Relaxed structures: P4/mmm NbRu(101) on P63/mmc Tl(0001)

4 cells of NbRu(101) on 5 of Tl(0001), with [010] along [1-100]; the film is strained by −0.3% and −4.1% in the plane and +2.9% along its normal. The learned potential PET-MAD placed the film on the substrate, for up to three pairs of terminations. DFT then relaxed up to 6 Å on each side of the interface, with the rest of the substrate held and the rest of the film rigid, and the same atoms of each slab alone.

The interface (24 Nb, 24 Ru and 25 Tl atoms), relaxed in r2SCAN+rVV10:
73
Lattice="0 6.0602 0 -8.7471 -3.0301 0 0 0 38.4" pbc="T T F"
Tl -6.999 -2.022 6.537
Tl -5.25 1.008 6.537
Tl -1.751 1.008 6.537
Tl -3.5 4.038 6.537
Tl -0.001 4.038 6.537
Tl -5.249 -1.014 9.346
Tl -6.999 2.016 9.346
Tl -3.5 2.016 9.346
Tl -0.001 2.016 9.346
Tl -1.75 5.046 9.346
Tl -6.998 -2.02 12.106
Tl -5.248 1.01 12.106
Tl -1.749 1.01 12.106
Tl -3.499 4.04 12.106
Tl 0 4.04 12.106
Tl -6.942 0.003 14.931
Tl -8.66 2.993 14.935
Tl -5.19 2.97 14.912
Tl -1.722 3.005 14.949
Tl -3.396 -0.024 14.959
Tl -5.311 -1.064 17.523
Tl -8.651 -1.055 17.553
Tl -7.009 1.942 17.689
Tl -3.434 1.964 17.663
Tl -1.831 4.989 17.656
Nb -4.861 0.475 20.136
Nb -0.485 0.475 20.127
Nb -4.861 3.506 20.112
Nb -0.493 3.511 20.134
Ru -7.042 -1.039 20.424
Ru -2.651 1.989 20.449
Ru -7.046 1.988 20.472
Ru -2.691 5.021 20.45
Ru -4.865 -1.045 22.513
Ru -4.864 1.985 22.527
Ru -0.49 1.986 22.514
Ru -0.49 5.013 22.527
Nb -7.051 0.464 22.562
Nb -2.675 0.47 22.564
Nb -7.05 3.505 22.563
Nb -2.682 3.501 22.562
Ru -7.005 -1.048 24.701
Ru -7.006 1.982 24.703
Ru -2.63 1.982 24.703
Ru -2.633 5.013 24.702
Nb -4.804 0.467 24.975
Nb -0.43 0.467 24.976
Nb -4.803 3.497 24.977
Nb -0.43 3.497 24.977
Ru -8.621 -1.061 27.194
Ru -4.247 -1.061 27.194
Nb -6.434 0.454 27.194
Nb -2.061 0.454 27.194
Ru -8.621 1.969 27.194
Ru -4.247 1.969 27.194
Nb -6.434 3.484 27.194
Nb -2.061 3.484 27.194
Nb -8.534 -2.576 29.475
Nb -8.534 0.454 29.475
Nb -4.161 0.454 29.475
Nb -4.161 3.484 29.475
Ru -6.339 -1.059 29.607
Ru -6.339 1.971 29.607
Ru -1.966 1.971 29.607
Ru -1.966 5.001 29.607
Ru -8.526 -1.06 31.629
Ru -4.153 -1.06 31.629
Ru -8.526 1.97 31.629
Ru -4.153 1.97 31.629
Nb -6.344 0.454 31.877
Nb -1.97 0.454 31.877
Nb -6.344 3.484 31.877
Nb -1.97 3.484 31.877

The strained slab of P4/mmm NbRu(101) alone (24 Nb and 24 Ru atoms), relaxed in r2SCAN+rVV10:
48
Lattice="0 6.0602 0 -8.7471 -3.0301 0 0 0 25.6" pbc="T T F"
Nb -4.843 0.445 6.943
Nb -0.469 0.445 6.943
Nb -4.843 3.475 6.943
Nb -0.469 3.475 6.943
Ru -7.022 -1.062 7.232
Ru -7.022 1.968 7.232
Ru -2.648 1.968 7.232
Ru -2.649 4.998 7.232
Ru -4.854 -1.067 9.301
Nb -7.042 0.448 9.323
Nb -2.668 0.448 9.323
Ru -4.854 1.963 9.301
Ru -0.48 1.963 9.301
Nb -7.042 3.478 9.323
Nb -2.668 3.478 9.323
Ru -0.48 4.993 9.301
Ru -6.998 -1.064 11.484
Ru -6.998 1.966 11.484
Ru -2.625 1.966 11.484
Ru -2.625 4.996 11.484
Nb -4.802 0.447 11.75
Nb -0.428 0.447 11.75
Nb -4.802 3.477 11.75
Nb -0.428 3.477 11.75
Ru -8.627 -1.072 13.972
Ru -4.253 -1.072 13.972
Nb -6.44 0.443 13.972
Nb -2.066 0.443 13.972
Ru -8.627 1.958 13.972
Ru -4.253 1.958 13.972
Nb -6.44 3.473 13.972
Nb -2.066 3.473 13.972
Nb -8.54 -2.587 16.253
Nb -8.54 0.443 16.253
Nb -4.166 0.443 16.253
Nb -4.166 3.473 16.253
Ru -6.345 -1.07 16.385
Ru -6.345 1.96 16.385
Ru -1.971 1.96 16.385
Ru -1.971 4.99 16.385
Ru -8.532 -1.071 18.407
Ru -4.158 -1.071 18.407
Ru -8.532 1.959 18.407
Ru -4.158 1.959 18.407
Nb -6.349 0.443 18.655
Nb -1.976 0.443 18.655
Nb -6.349 3.473 18.655
Nb -1.976 3.473 18.655
